Relaxed point defects in CaGe2O5 (Pbam)

Each is one defect in a periodic cell, named by the atoms that it adds and removes. Nearby atoms may have rearranged, and its site needn't be the most stable one. Unless it was free, the lattice is the bulk crystal's, which may come from another functional.

Ge in place of one O atom (Ca16Ge33O79, charge -2), loosely relaxed in r2SCAN:
128
Lattice="0 0 11.4447 -7.3145 -8.2941 5.7224 7.3145 -8.2941 5.7224" pbc="T T T"
O 0.78 -1.737 1.458
O 2.518 -3.523 2.861
Ge 0.781 -2.901 2.861
O 0.009 -4.158 4.051
O -4.44 -5.871 4.246
O 2.823 -5.855 4.231
Ge -3.656 -4.162 4.313
Ge 3.637 -4.14 4.312
O 0.779 -1.738 4.264
O -6.185 -7.826 5.608
O 1.188 -7.836 5.716
Ca -2.605 -6.908 5.666
Ca 4.525 -6.916 5.68
Ca 0.983 -5.52 5.72
O -2.419 -4.563 5.665
O 2.488 -3.666 5.727
Ca -0.947 -2.76 5.696
Ge 0.041 -8.309 7.13
Ge 7.166 -8.268 7.102
O -4.087 -5.87 7.143
Ge -3.563 -4.129 7.12
O 0.826 -10.034 7.197
O -0.766 -6.592 7.204
O 2.851 -5.846 7.209
O 0.753 -1.723 7.214
O -3.436 -8.331 7.36
O 3.575 -8.315 7.38
O 0.045 -4.166 7.38
O 2.506 -11.889 8.582
Ge 0.802 -11.251 8.583
Ge -2.767 -9.56 8.583
Ge 4.358 -9.53 8.582
O 6.075 -9.088 8.582
O -1.047 -8.953 8.583
O 1.144 -7.683 8.583
Ge -4.116 -7.074 8.58
Ge 2.875 -7.068 8.583
Ge -0.743 -5.368 8.582
O -2.388 -4.603 8.582
O 2.527 -3.505 8.583
Ge 0.804 -2.934 8.583
O -0.004 -12.454 9.781
O -3.44 -8.331 9.804
O 3.574 -8.316 9.785
O 0.043 -4.164 9.785
O -2.837 -10.759 9.959
O 4.365 -10.733 9.973
O 0.826 -10.034 9.97
Ge 0.041 -8.309 10.035
O -0.766 -6.592 9.96
O -4.087 -5.87 10.019
O 2.85 -5.846 9.957
Ge -3.563 -4.129 10.045
O 0.753 -1.724 9.953
Ge 7.166 -8.268 10.065
O -2.526 -12.899 11.425
Ca -4.673 -9.634 11.423
O -1.119 -8.774 11.446
O 1.188 -7.836 11.45
Ca 0.982 -5.52 11.443
O 2.488 -3.666 11.44
Ca 0.989 -13.841 11.503
O 2.518 -12.017 11.471
Ca -0.986 -11.084 11.455
Ca 2.676 -9.707 11.452
O 6.098 -8.779 11.492
Ca -2.606 -6.908 11.496
Ca 4.524 -6.916 11.484
O -2.419 -4.565 11.5
Ca -0.947 -2.76 11.471
O -6.186 -7.826 11.559
O -1.25 -14.869 12.882
Ge -3.642 -12.428 12.864
O -2.888 -10.685 12.9
O 4.446 -10.687 12.912
O 0.82 -10.026 12.939
Ge 0.026 -8.323 12.858
Ge 7.286 -8.283 12.874
O -0.749 -6.59 12.931
O -4.438 -5.873 12.918
O 2.822 -5.855 12.935
Ge -3.655 -4.164 12.852
Ge 3.637 -4.141 12.855
O -0.059 -12.413 13.09
O -3.657 -8.285 13.113
O 3.616 -8.3 13.118
O 0.01 -4.158 13.114
Ge 1.026 -15.297 14.307
Ge -0.804 -13.748 14.306
O -2.533 -12.938 14.306
O 2.539 -11.909 14.305
Ge 0.79 -11.291 14.306
Ge -2.866 -9.506 14.306
Ge 4.434 -9.494 14.306
O -1.13 -8.91 14.305
O 6.148 -8.886 14.306
O -6.201 -7.671 14.306
O 1.136 -7.707 14.305
Ge -4.474 -7.085 14.305
Ge 2.839 -7.076 14.306
Ge -0.779 -5.36 14.305
O -2.511 -4.765 14.306
O -0.061 -12.412 15.522
O -3.658 -8.285 15.498
O 3.615 -8.301 15.493
O -1.254 -14.872 15.726
Ge -3.643 -12.428 15.748
O -2.889 -10.685 15.713
O 4.445 -10.688 15.7
O 0.821 -10.026 15.672
Ge 7.286 -8.283 15.737
O -0.749 -6.59 15.678
Ge 0.028 -8.323 15.751
Ca 0.989 -13.842 17.107
O 2.518 -12.018 17.139
O 6.099 -8.78 17.119
O -2.527 -12.899 17.187
Ca -0.986 -11.084 17.158
Ca 2.676 -9.708 17.159
Ca -4.673 -9.633 17.19
O -1.119 -8.775 17.163
O 4.365 -10.735 18.637
O -0.84 -14.868 18.654
O -2.836 -10.76 18.653
O -0.004 -12.454 18.829
Ge -0.819 -13.662 20.027
O -2.553 -13.072 20.028
O -0.84 -14.868 21.4

Ge in place of one O atom (Ca16Ge33O79, charge +3, atomic moments summing to 0.8 μB), loosely relaxed in r2SCAN:
128
Lattice="0 0 11.4447 -7.3145 -8.2941 5.7224 7.3145 -8.2941 5.7224" pbc="T T T"
Ge 0.013 -0.043 1.414
O 0.841 -1.71 1.496
O 2.528 -3.551 2.861
Ge 0.81 -2.954 2.852
O 0.04 -4.188 4.05
O -4.367 -5.879 4.241
O 2.891 -5.859 4.254
Ge -3.626 -4.138 4.293
O 0.773 -1.772 4.255
Ge -0.077 -0.126 4.364
O -6.162 -7.832 5.733
O 1.173 -7.81 5.725
Ca -2.659 -6.925 5.708
Ca 4.622 -6.911 5.691
Ca 1.024 -5.511 5.739
O -2.467 -4.638 5.719
O 2.516 -3.676 5.72
Ca -0.911 -2.811 5.717
Ge -0.005 -8.27 7.133
Ge -3.469 -4.028 7.124
O 0.767 -10.001 7.185
O -0.767 -6.557 7.169
O 2.928 -5.846 7.212
O 0.809 -1.704 7.231
O 3.675 -8.274 7.376
O -3.684 -8.165 7.407
O -4.821 -5.747 7.365
O 0.055 -4.148 7.383
O -2.513 -4.816 8.532
O 2.51 -11.861 8.592
Ge 0.801 -11.216 8.559
Ge -2.885 -9.468 8.582
Ge 4.426 -9.517 8.574
O 6.169 -8.956 8.554
O -1.157 -8.869 8.568
O 1.139 -7.666 8.551
Ge 2.871 -7.086 8.577
Ge -0.755 -5.355 8.556
O 2.567 -3.499 8.587
Ge 0.816 -2.921 8.594
O -6.29 -7.678 8.656
Ge -4.546 -7.123 8.664
O -0.025 -12.42 9.743
O -3.73 -8.338 9.8
O 3.615 -8.326 9.77
O -0.01 -4.116 9.766
O -2.879 -10.707 9.944
O 0.778 -9.993 9.938
O -0.775 -6.546 9.937
O 2.918 -5.854 9.947
Ge -3.649 -12.432 10.027
O 4.45 -10.731 9.971
Ge 0.012 -8.253 9.986
O -4.397 -5.876 9.986
Ge -3.615 -4.15 10.042
O 0.8 -1.704 9.977
Ge -0.013 -0.014 10.034
Ca 1.007 -13.91 11.126
Ca -1.031 -10.985 11.283
O -2.462 -12.879 11.44
Ca 2.672 -9.667 11.414
O -1.154 -8.682 11.394
O -6.209 -7.856 11.432
O 1.202 -7.741 11.362
Ca -2.684 -6.913 11.414
Ca 0.985 -5.456 11.403
O -2.479 -4.606 11.447
O 2.507 -3.666 11.441
Ca -0.987 -2.756 11.444
O 2.546 -11.995 11.496
Ca -4.671 -9.68 11.451
O 6.122 -8.857 11.52
Ca 4.508 -6.963 11.546
Ge 0.039 -8.129 12.739
Ge -3.641 -12.428 12.837
O 0.735 -9.851 12.798
O -0.759 -14.814 12.889
O -2.812 -10.73 12.919
O 4.571 -10.668 12.914
Ge 7.288 -8.309 12.874
O -0.818 -6.528 12.908
O -4.406 -5.875 12.928
O 2.85 -5.863 12.942
Ge 3.644 -4.138 12.86
O -3.67 -8.309 13.097
O 3.576 -8.338 13.143
O -0.008 -4.122 13.097
Ge 1.218 -12.708 13.632
Ge -0.083 -10.6 14.208
O -2.447 -12.981 14.317
O 2.636 -11.787 14.276
Ge -2.943 -9.524 14.3
Ge 4.45 -9.488 14.327
O -1.141 -8.981 14.268
O 6.172 -8.883 14.333
O 1.095 -7.669 14.313
O -6.186 -7.645 14.316
Ge -4.446 -7.094 14.292
Ge 2.838 -7.079 14.33
Ge -0.798 -5.324 14.297
O -2.511 -4.716 14.296
Ge -1.064 -14.073 14.461
O 0.326 -13.161 15.159
O -3.671 -8.31 15.498
O 3.638 -8.294 15.522
O -0.862 -6.579 15.648
O -2.806 -10.728 15.683
O 4.463 -10.732 15.675
O 0.647 -9.992 15.731
O -1.123 -15.151 15.803
Ge -3.651 -12.426 15.77
Ge -0.008 -8.199 15.809
O 2.497 -11.997 17.145
O -2.485 -12.897 17.174
Ca -4.645 -9.653 17.181
Ca 2.669 -9.681 17.16
O -1.181 -8.721 17.179
O 6.155 -8.745 17.184
Ca 1.041 -13.879 17.256
Ca -1.028 -11.024 17.28
O -0.815 -14.883 18.633
Ge 3.66 -12.435 18.57
O -2.926 -10.661 18.639
O 4.399 -10.715 18.632
O 0.012 -12.448 18.807
Ge -0.822 -13.656 19.988
O -2.523 -13.01 20.009
O -0.804 -14.865 21.388

Ge in place of one O atom (Ca16Ge33O79, charge +5, atomic moments summing to 0.8 μB), loosely relaxed in r2SCAN:
128
Lattice="0 0 11.4447 -7.3145 -8.2941 5.7224 7.3145 -8.2941 5.7224" pbc="T T T"
Ge -0.014 -0.02 1.409
O 0.772 -1.704 1.498
O 2.485 -3.586 2.818
Ge 0.789 -2.933 2.853
O 0.005 -4.137 4.063
O -4.288 -5.935 4.246
O 2.824 -5.88 4.208
O 0.794 -1.721 4.23
Ge 3.583 -4.15 4.274
Ge -3.582 -4.149 4.296
Ge -0.001 -0.047 4.35
O -6.185 -7.856 5.725
Ca -2.642 -6.946 5.707
Ca 4.583 -6.912 5.67
Ca 0.965 -5.51 5.733
O -2.424 -4.636 5.7
O 2.438 -3.672 5.699
Ca -0.862 -2.757 5.733
O 1.202 -7.822 5.757
Ge 3.586 -4.142 7.084
Ge 0.02 -8.269 7.181
O -0.737 -6.56 7.224
O 2.799 -5.827 7.233
Ge -3.349 -4.084 7.167
O 0.846 -1.686 7.247
O 0.804 -9.998 7.256
O -4.629 -5.721 7.27
O 3.68 -8.258 7.383
O -3.695 -8.179 7.38
O 0.071 -4.131 7.425
O 2.524 -11.882 8.648
Ge 0.824 -11.234 8.618
Ge 4.448 -9.501 8.588
Ge -2.921 -9.435 8.572
O -1.157 -8.92 8.605
O 6.157 -8.815 8.588
O 1.145 -7.718 8.62
O -6.26 -7.624 8.604
Ge 2.855 -7.102 8.57
Ge -4.523 -7.047 8.605
Ge -0.695 -5.37 8.62
O -2.454 -4.836 8.605
Ge 0.828 -2.909 8.622
O 2.65 -3.404 8.663
O -0.021 -12.447 9.778
O 3.655 -8.302 9.781
O -3.708 -8.246 9.773
O 0.072 -4.155 9.81
O -3.005 -10.684 9.916
O -4.502 -5.796 9.943
O 4.453 -10.722 9.995
O 0.785 -10.03 10.022
Ge 0.012 -8.312 10.044
O -0.724 -6.589 10.003
O 2.86 -5.912 9.975
Ge 3.656 -4.274 10.028
O 0.75 -1.713 9.999
Ca 1.047 -13.989 11.072
Ca -1.154 -11.025 11.196
O -2.556 -12.894 11.416
Ca -4.671 -9.651 11.407
Ca 2.748 -9.668 11.406
O -6.156 -7.815 11.447
Ca -2.708 -6.865 11.37
Ca 1.002 -5.501 11.446
O 2.561 -3.652 11.386
Ca -0.996 -2.769 11.449
O 6.167 -8.784 11.474
O -1.162 -8.739 11.47
O 1.17 -7.891 11.521
Ca 4.611 -6.962 11.524
O -2.511 -4.591 11.45
O 2.546 -11.985 11.585
O -0.744 -14.767 12.834
O -2.878 -10.728 12.849
Ge -0.094 -8.073 12.821
O 4.645 -10.697 12.916
Ge -7.302 -8.284 12.873
O -0.859 -6.475 12.914
O 2.885 -5.887 12.901
O -4.456 -5.845 12.925
Ge 3.643 -4.142 12.85
O 0.334 -10.837 13.011
O -3.629 -8.228 13.044
O 3.614 -8.357 13.11
O 0.008 -4.128 13.1
Ge 1.335 -12.411 13.28
O 2.686 -11.734 14.232
Ge -2.93 -9.482 14.171
O -1.094 -8.973 14.172
O -2.554 -13.098 14.267
Ge 4.471 -9.504 14.317
O 6.18 -8.872 14.31
O 1.116 -7.845 14.273
O -6.18 -7.639 14.339
Ge -4.452 -7.091 14.265
Ge 2.846 -7.111 14.288
Ge -0.799 -5.285 14.312
O -2.512 -4.713 14.295
Ge -1.027 -13.994 14.37
Ge -0.495 -10.781 14.614
O 0.069 -12.593 14.852
O -2.184 -10.807 15.371
O -3.692 -8.467 15.463
O 3.635 -8.304 15.494
O -0.785 -6.589 15.635
O 4.471 -10.729 15.679
O -0.857 -14.911 15.828
Ge 3.667 -12.417 15.773
O 0.562 -10.046 15.82
Ge 7.26 -8.318 15.758
Ge 0.04 -8.223 15.847
O -2.46 -12.872 17.138
Ca 0.994 -13.815 17.194
O 2.477 -11.962 17.16
Ca 2.688 -9.676 17.176
Ca -4.73 -9.645 17.223
O -1.163 -8.696 17.216
O 6.119 -8.738 17.194
Ca -1.034 -10.971 17.508
O -0.795 -14.865 18.635
Ge 3.639 -12.428 18.578
O -2.983 -10.647 18.625
O 4.402 -10.707 18.66
O 0.036 -12.451 18.85
Ge -0.827 -13.663 20.005
O -2.529 -12.987 20.003
O -0.833 -14.876 21.391

Ge in place of one O atom (Ca16Ge33O79, charge -1, atomic moments summing to 0.8 μB), loosely relaxed in r2SCAN:
128
Lattice="0 0 11.4447 -7.3145 -8.2941 5.7224 7.3145 -8.2941 5.7224" pbc="T T T"
O 0.765 -1.714 1.478
O 2.521 -3.516 2.86
Ge 0.784 -2.918 2.861
O 0.004 -4.147 4.053
O -4.452 -5.875 4.247
O 2.826 -5.853 4.232
O 0.765 -1.714 4.243
Ge -3.664 -4.166 4.314
Ge 3.645 -4.148 4.313
O -6.219 -7.826 5.695
O 1.189 -7.832 5.715
Ca -2.602 -6.907 5.665
Ca 4.53 -6.918 5.683
Ca 0.984 -5.519 5.72
O -2.432 -4.569 5.669
O 2.495 -3.664 5.724
Ca -0.965 -2.774 5.714
Ge 0.041 -8.304 7.128
Ge 7.126 -8.322 7.121
O -4.113 -5.878 7.141
Ge -3.577 -4.132 7.122
O 0.827 -10.029 7.195
O -0.763 -6.584 7.204
O 2.858 -5.846 7.207
O 0.77 -1.708 7.205
O -3.426 -8.339 7.363
O 3.58 -8.308 7.381
O 0.043 -4.15 7.384
O 2.502 -11.887 8.582
Ge 0.799 -11.24 8.583
Ge -2.753 -9.576 8.583
Ge 4.323 -9.542 8.583
O 6.049 -9.078 8.583
O -1.044 -8.949 8.583
O 1.142 -7.68 8.583
Ge -4.079 -7.083 8.584
Ge 2.865 -7.063 8.582
Ge -0.744 -5.361 8.583
O -2.404 -4.627 8.582
O 2.53 -3.509 8.583
Ge 0.81 -2.921 8.583
O -0.009 -12.447 9.778
O -3.427 -8.34 9.804
O 3.579 -8.309 9.784
O 0.042 -4.149 9.782
O -2.829 -10.77 9.96
O 4.361 -10.735 9.975
O 0.828 -10.029 9.971
Ge 0.042 -8.304 10.038
Ge 7.125 -8.323 10.045
O -0.763 -6.584 9.961
O -4.112 -5.877 10.025
O 2.857 -5.845 9.958
Ge -3.575 -4.132 10.044
O 0.771 -1.708 9.962
O -2.518 -12.908 11.434
Ca -4.658 -9.636 11.417
O -1.118 -8.768 11.449
Ca 0.984 -5.518 11.443
O 2.494 -3.664 11.443
Ca 0.977 -13.823 11.471
O 2.51 -12.016 11.47
Ca -0.986 -11.073 11.455
Ca 2.673 -9.704 11.459
O 6.079 -8.792 11.494
O -6.22 -7.826 11.47
O 1.189 -7.832 11.451
Ca -2.602 -6.907 11.5
Ca 4.529 -6.918 11.481
O -2.431 -4.569 11.497
Ca -0.964 -2.773 11.454
O -1.166 -14.902 12.881
Ge -3.642 -12.428 12.862
O -2.882 -10.694 12.905
O 4.437 -10.693 12.916
O 0.818 -10.023 12.938
Ge 0.027 -8.316 12.86
Ge 7.285 -8.285 12.862
O -0.747 -6.582 12.931
O -4.45 -5.875 12.917
O 2.826 -5.854 12.932
Ge -3.663 -4.166 12.852
Ge 3.645 -4.149 12.852
O -0.062 -12.413 13.093
O -3.662 -8.288 13.113
O 3.626 -8.294 13.119
O 0.005 -4.148 13.113
Ge 1.033 -15.217 14.305
Ge -0.786 -13.719 14.304
O -2.521 -12.974 14.306
O 2.529 -11.92 14.305
Ge 0.794 -11.275 14.305
Ge -2.863 -9.508 14.306
Ge 4.438 -9.493 14.306
O -1.131 -8.903 14.305
O 6.157 -8.889 14.306
O -6.197 -7.676 14.305
O 1.139 -7.706 14.305
Ge -4.47 -7.084 14.305
Ge 2.841 -7.074 14.305
Ge -0.784 -5.36 14.306
O -2.517 -4.768 14.306
O -0.064 -12.412 15.517
O -3.663 -8.288 15.497
O 3.626 -8.294 15.492
O -1.166 -14.905 15.727
Ge -3.643 -12.427 15.749
O -2.884 -10.693 15.707
O 4.438 -10.693 15.696
O 0.819 -10.024 15.673
Ge 7.286 -8.285 15.748
O -0.746 -6.583 15.68
Ge 0.029 -8.316 15.751
Ca 0.978 -13.822 17.136
O 2.511 -12.016 17.141
O 6.08 -8.792 17.117
O -2.518 -12.909 17.176
Ca -0.986 -11.074 17.157
Ca 2.673 -9.703 17.152
Ca -4.658 -9.635 17.196
O -1.118 -8.769 17.162
O -0.82 -14.868 18.647
O 4.362 -10.735 18.637
O -2.828 -10.77 18.652
O -0.007 -12.449 18.831
Ge -0.815 -13.659 20.027
O -2.55 -13.084 20.028
O -0.82 -14.868 21.406

Ge in place of one Ca atom (Ca15Ge33O80, charge +2), loosely relaxed in r2SCAN:
128
Lattice="0 0 11.4447 -7.3145 -8.2941 5.7224 7.3145 -8.2941 5.7224" pbc="T T T"
O 0.831 -1.603 1.448
O 2.526 -3.524 2.848
Ge 0.814 -2.868 2.836
O -0.014 -4.08 4.036
O 2.849 -5.869 4.212
O 0.852 -1.664 4.222
O -4.554 -5.829 4.347
Ge -3.621 -4.144 4.294
Ge 3.646 -4.141 4.306
O 1.208 -7.831 5.722
O -6.336 -7.34 5.72
Ca -2.571 -6.914 5.721
Ca 4.494 -6.943 5.72
Ca 0.986 -5.497 5.721
O -2.506 -4.604 5.721
O 2.49 -3.678 5.721
Ca -0.954 -2.743 5.722
Ge 0.051 -8.284 7.137
O -4.552 -5.828 7.094
Ge -3.621 -4.144 7.147
Ge 3.645 -4.142 7.137
O 0.815 -10.024 7.195
Ge 7.219 -8.235 7.154
O -0.701 -6.546 7.205
O 2.85 -5.87 7.228
O 0.852 -1.665 7.22
O 3.61 -8.348 7.409
O -3.643 -8.223 7.371
O -0.012 -4.081 7.406
O -6.243 -7.589 8.54
O 2.547 -11.844 8.591
Ge 0.861 -11.211 8.576
Ge -2.858 -9.495 8.587
Ge 4.444 -9.518 8.597
O 6.193 -8.999 8.622
O -1.137 -8.865 8.57
O 1.157 -7.768 8.628
Ge -4.494 -7.084 8.558
Ge 2.869 -7.092 8.603
Ge -0.758 -5.329 8.588
O -2.538 -4.822 8.555
O 2.524 -3.524 8.594
Ge 0.813 -2.867 8.608
O -3.697 -8.293 9.753
O 3.671 -8.301 9.8
O 0.011 -4.094 9.79
O -4.478 -5.858 9.915
O 0.291 -12.897 10.017
O -2.851 -10.715 9.966
O 4.402 -10.731 9.998
O 0.666 -10.143 9.996
Ge -0.043 -8.302 10.034
O -0.758 -6.551 9.97
O 2.91 -5.86 9.969
Ge -3.648 -4.166 10.035
O 0.833 -1.602 9.995
Ge 1.339 -13.712 11.442
O -2.527 -12.924 11.444
O 2.422 -12.071 11.442
Ca -0.984 -11.176 11.445
Ca -4.619 -9.669 11.444
Ca 2.66 -9.676 11.443
O -1.19 -8.78 11.444
O 6.169 -8.752 11.443
O 1.139 -7.9 11.443
O -6.142 -7.798 11.444
Ca -2.686 -6.934 11.444
Ca 4.656 -6.898 11.443
Ca 1.013 -5.528 11.443
O -2.503 -4.638 11.443
O 2.519 -3.668 11.444
Ca -0.972 -2.768 11.445
O 0.29 -12.902 12.863
O -2.851 -10.716 12.923
O 4.402 -10.731 12.89
O 0.668 -10.142 12.893
Ge -0.042 -8.302 12.853
O -0.757 -6.551 12.917
O 2.911 -5.86 12.917
Ge -3.648 -4.167 12.851
O -1.165 -15.04 13.028
O -4.477 -5.859 12.969
O -3.697 -8.293 13.134
O 3.67 -8.301 13.087
O 0.013 -4.096 13.098
Ge -0.814 -13.749 14.214
O -2.492 -12.986 14.279
O 2.546 -11.845 14.294
Ge 0.862 -11.206 14.316
Ge -2.859 -9.494 14.301
Ge 4.443 -9.518 14.292
O 6.191 -9 14.265
O -1.136 -8.867 14.317
O 1.157 -7.768 14.261
O -6.244 -7.588 14.346
Ge -4.495 -7.084 14.328
Ge 2.869 -7.092 14.283
Ge -0.757 -5.33 14.299
O -2.537 -4.823 14.332
O -0.071 -12.401 15.287
O 3.608 -8.348 15.478
O -3.644 -8.223 15.516
O -0.759 -14.839 15.698
O 4.463 -10.761 15.664
O -2.884 -10.675 15.7
O 0.817 -10.023 15.697
Ge 7.219 -8.236 15.731
O -0.7 -6.547 15.682
Ge 0.007 -16.571 15.764
Ge -3.635 -12.422 15.752
Ge 0.051 -8.284 15.752
Ca 0.939 -13.799 17.164
O -2.461 -12.871 17.166
O 2.49 -12.007 17.166
Ca -0.984 -11.038 17.167
Ca 2.69 -9.7 17.168
Ca -4.61 -9.648 17.166
O 6.182 -8.78 17.165
O -1.112 -8.74 17.167
Ge 0.005 -16.573 18.567
O -0.76 -14.841 18.631
Ge -3.634 -12.422 18.579
O -2.883 -10.675 18.633
O 4.464 -10.762 18.67
O -0.07 -12.404 19.041
Ge -0.815 -13.751 20.115
O -2.492 -12.986 20.053
O -1.164 -15.04 21.301

Ge in place of one Ca atom (Ca15Ge33O80, charge +3, atomic moments summing to 0.9 μB), loosely relaxed in r2SCAN:
128
Lattice="0 0 11.4447 -7.3145 -8.2941 5.7224 7.3145 -8.2941 5.7224" pbc="T T T"
O 0.833 -1.636 1.449
O 2.53 -3.523 2.85
Ge 0.814 -2.893 2.84
O -0.021 -4.084 4.036
O 2.841 -5.864 4.208
O 0.817 -1.667 4.215
O -4.549 -5.837 4.347
Ge -3.622 -4.141 4.295
Ge 3.646 -4.141 4.307
O 1.21 -7.795 5.724
O -6.325 -7.387 5.718
Ca -2.578 -6.911 5.722
Ca 4.45 -6.944 5.711
Ca 0.978 -5.478 5.721
O -2.509 -4.598 5.72
O 2.491 -3.673 5.72
Ca -0.956 -2.734 5.723
Ge 0.048 -8.253 7.13
Ge 7.259 -8.283 7.142
O -4.551 -5.837 7.091
Ge -3.624 -4.142 7.144
Ge 3.645 -4.141 7.135
O 0.842 -9.981 7.155
O -0.718 -6.539 7.208
O 2.843 -5.864 7.232
O 0.822 -1.668 7.223
O 3.62 -8.329 7.413
O -3.64 -8.229 7.373
O -0.019 -4.085 7.407
Ge 0.891 -11.133 8.52
O -6.242 -7.598 8.53
O 2.539 -11.847 8.591
Ge -2.855 -9.501 8.59
Ge 4.436 -9.514 8.599
O -1.126 -8.884 8.563
O 6.175 -8.924 8.608
O 1.151 -7.764 8.631
Ge -4.487 -7.09 8.56
Ge 2.858 -7.083 8.608
Ge -0.768 -5.331 8.593
O -2.547 -4.818 8.556
O 2.53 -3.522 8.592
Ge 0.814 -2.888 8.602
O -3.7 -8.302 9.755
O 3.66 -8.302 9.799
O 0.012 -4.108 9.791
O -4.483 -5.859 9.913
O -2.842 -10.724 9.966
O 4.405 -10.726 9.996
O 0.672 -10.158 9.988
Ge -0.054 -8.302 10.035
O -0.775 -6.559 9.97
O 2.911 -5.858 9.973
Ge -3.648 -4.166 10.034
O 0.831 -1.632 9.993
O 0.27 -13 10.066
Ge 1.366 -13.76 11.435
O -2.532 -12.94 11.443
O 2.414 -12.085 11.443
Ca -0.973 -11.203 11.441
Ca -4.622 -9.674 11.444
Ca 2.655 -9.679 11.443
O -1.192 -8.797 11.444
O 6.17 -8.724 11.442
O 1.13 -7.909 11.444
O -6.136 -7.79 11.444
Ca -2.691 -6.94 11.443
Ca 4.646 -6.893 11.446
Ca 1.012 -5.535 11.443
O -2.507 -4.638 11.442
O 2.523 -3.672 11.445
Ca -0.975 -2.785 11.443
O 0.254 -13.022 12.807
O -2.839 -10.726 12.922
O 4.402 -10.728 12.89
O 0.671 -10.161 12.901
Ge -0.055 -8.301 12.852
O -0.775 -6.559 12.917
O 2.912 -5.858 12.913
Ge -3.646 -4.166 12.851
O -1.157 -15.052 13.031
O -4.479 -5.86 12.972
O -3.698 -8.304 13.131
O 3.66 -8.302 13.086
O 0.013 -4.11 13.096
Ge -0.802 -13.713 14.23
O -2.489 -13.002 14.277
O 2.534 -11.849 14.292
Ge -2.853 -9.502 14.298
Ge 4.436 -9.515 14.287
O -1.124 -8.884 14.326
O 6.177 -8.944 14.273
O 1.15 -7.766 14.258
Ge -4.487 -7.093 14.324
Ge 2.858 -7.084 14.278
Ge -0.768 -5.332 14.294
O -2.545 -4.817 14.33
Ge 0.895 -11.119 14.377
O -6.241 -7.6 14.356
O -0.061 -12.353 15.26
O 3.612 -8.336 15.472
O -3.639 -8.229 15.513
O -0.742 -14.815 15.687
O 4.458 -10.755 15.659
O -2.879 -10.681 15.698
O 0.843 -9.977 15.744
Ge 7.247 -8.279 15.738
O -0.718 -6.538 15.68
Ge 0.016 -16.56 15.766
Ge -3.634 -12.423 15.754
Ge 0.048 -8.25 15.761
Ca 0.958 -13.787 17.171
O -2.455 -12.87 17.166
O 2.491 -11.997 17.166
Ca -1 -11.019 17.171
Ca -4.596 -9.658 17.164
Ca 2.717 -9.682 17.169
O 6.185 -8.786 17.167
O -1.112 -8.726 17.168
Ge 0.014 -16.563 18.568
O -0.743 -14.819 18.648
Ge -3.631 -12.425 18.58
O -2.88 -10.681 18.635
O 4.462 -10.753 18.672
O -0.064 -12.362 19.071
Ge -0.801 -13.723 20.116
O -2.488 -13.002 20.057
O -1.162 -15.058 21.302
